Relaxed structures: KTa0.75Sb0.25O3/KNbO3 on CaZrO3(001)

Each layer is strained to the substrate's lattice, and an alloy is one ordered cell. In a superlattice, the layers' middles were held while the interfaces relaxed.

Bulk KTa0.75Sb0.25O3, strained in its (001) plane, started from a⁻a⁻c⁻ tilts (KTa0.75Sb0.25O3), relaxed in r2SCAN:
{"group": "P4/mmm", "cell": {"a": 5.671, "c": 7.944}, "sites": [["K", "4i", 0, 0.5, 0.2497], ["O", "2g", 0, 0, 0.25], ["O", "2h", 0.5, 0.5, 0.2499], ["O", "4j", 0.25, 0.25, 0], ["O", "4k", 0.2497, 0.2497, 0.5], ["Sb", "1d", 0.5, 0.5, 0.5], ["Ta", "1a", 0, 0, 0], ["Ta", "1b", 0, 0, 0.5], ["Ta", "1c", 0.5, 0.5, 0]]}

A superlattice of the two layers (24 K, 11 Nb, 72 O, 3 Sb and 10 Ta atoms), relaxed in r2SCAN:
120
Lattice="5.671 0 0 0 5.671 0 0.0001 -0.0001 47.7691" pbc="T T T"
Nb 0 0 -0.001
O 1.418 1.418 0.01
O 4.252 1.418 0.01
Ta 2.835 2.835 0.01
O 1.418 4.253 0.01
O 4.253 4.252 0.01
O 0 0 2.008
K 2.836 0 2.003
K 0 2.835 2.003
O 2.835 2.836 1.985
Nb 0 0 3.986
O 1.419 1.419 3.993
O 4.252 1.419 3.993
Nb 2.835 2.835 3.997
O 1.419 4.252 3.993
O 4.252 4.252 3.993
O 0 0 5.99
K 2.835 0 5.987
K 0 2.836 5.987
O 2.836 2.835 5.984
Nb 0 0 7.982
O 1.418 1.418 7.982
O 4.253 1.418 7.982
Nb 2.836 2.835 7.982
O 1.418 4.253 7.982
O 4.253 4.253 7.982
O 0 0 9.978
K 2.836 0 9.978
K 0 2.835 9.978
O 2.835 2.836 9.978
Nb 0 0 11.973
O 1.418 1.418 11.973
O 4.253 1.418 11.973
Nb 2.836 2.836 11.973
O 1.418 4.253 11.973
O 4.253 4.253 11.973
O 0 0 13.969
K 2.835 0 13.969
K 0 2.836 13.969
O 2.836 2.835 13.969
Nb 0 0 15.97
O 1.419 1.419 15.963
O 4.252 1.419 15.963
Nb 2.836 2.835 15.956
O 1.419 4.252 15.963
O 4.252 4.252 15.963
O 0 0 17.953
K 2.836 0 17.957
K 0 2.835 17.957
O 2.835 2.836 17.964
Nb 2.835 2.835 19.941
Nb 0 0 19.963
O 1.418 1.418 19.951
O 4.253 1.418 19.951
O 1.418 4.253 19.951
O 4.253 4.253 19.951
O 0 0 21.938
K 2.835 0 21.937
K 0 2.836 21.936
O 2.836 2.835 21.958
Ta 0 0 23.944
O 1.417 1.417 23.931
O 4.254 1.417 23.931
Ta 2.836 2.835 23.93
O 1.417 4.254 23.931
O 4.254 4.254 23.931
O 0 0 25.919
K 2.836 0 25.921
K 0 2.836 25.92
O 2.835 2.836 25.93
Ta 0 0 27.914
O 1.415 1.415 27.912
O 4.256 1.415 27.912
Sb 2.836 2.835 27.908
O 1.415 4.256 27.912
O 4.256 4.256 27.912
O 0 0 29.897
K 2.836 0 29.897
K 0 2.835 29.897
O 2.836 2.835 29.896
Ta 0 0 31.881
O 1.418 1.418 31.881
O 4.253 1.418 31.881
Ta 2.836 2.835 31.881
O 1.418 4.253 31.881
O 4.253 4.253 31.881
O 0 0 33.867
K 2.836 0 33.865
K 0 2.836 33.865
O 2.835 2.836 33.866
Ta 0 0 35.853
O 1.416 1.416 35.853
O 4.255 1.416 35.853
Sb 2.836 2.835 35.853
O 1.416 4.255 35.853
O 4.255 4.255 35.853
O 0 0 37.839
K 2.836 0 37.841
K 0 2.835 37.841
O 2.836 2.835 37.84
Ta 0 0 39.824
O 1.418 1.418 39.825
O 4.253 1.418 39.825
Ta 2.836 2.835 39.826
O 1.418 4.253 39.825
O 4.253 4.253 39.825
O 0 0 41.81
K 2.836 0 41.81
K 0 2.835 41.81
O 2.835 2.836 41.812
Ta 0 0 43.793
O 1.415 1.415 43.797
O 4.256 1.415 43.796
Sb 2.836 2.835 43.8
O 1.415 4.256 43.797
O 4.256 4.256 43.796
O 0 0 45.789
K 2.836 0 45.793
K 0 2.835 45.793
O 2.836 2.835 45.779
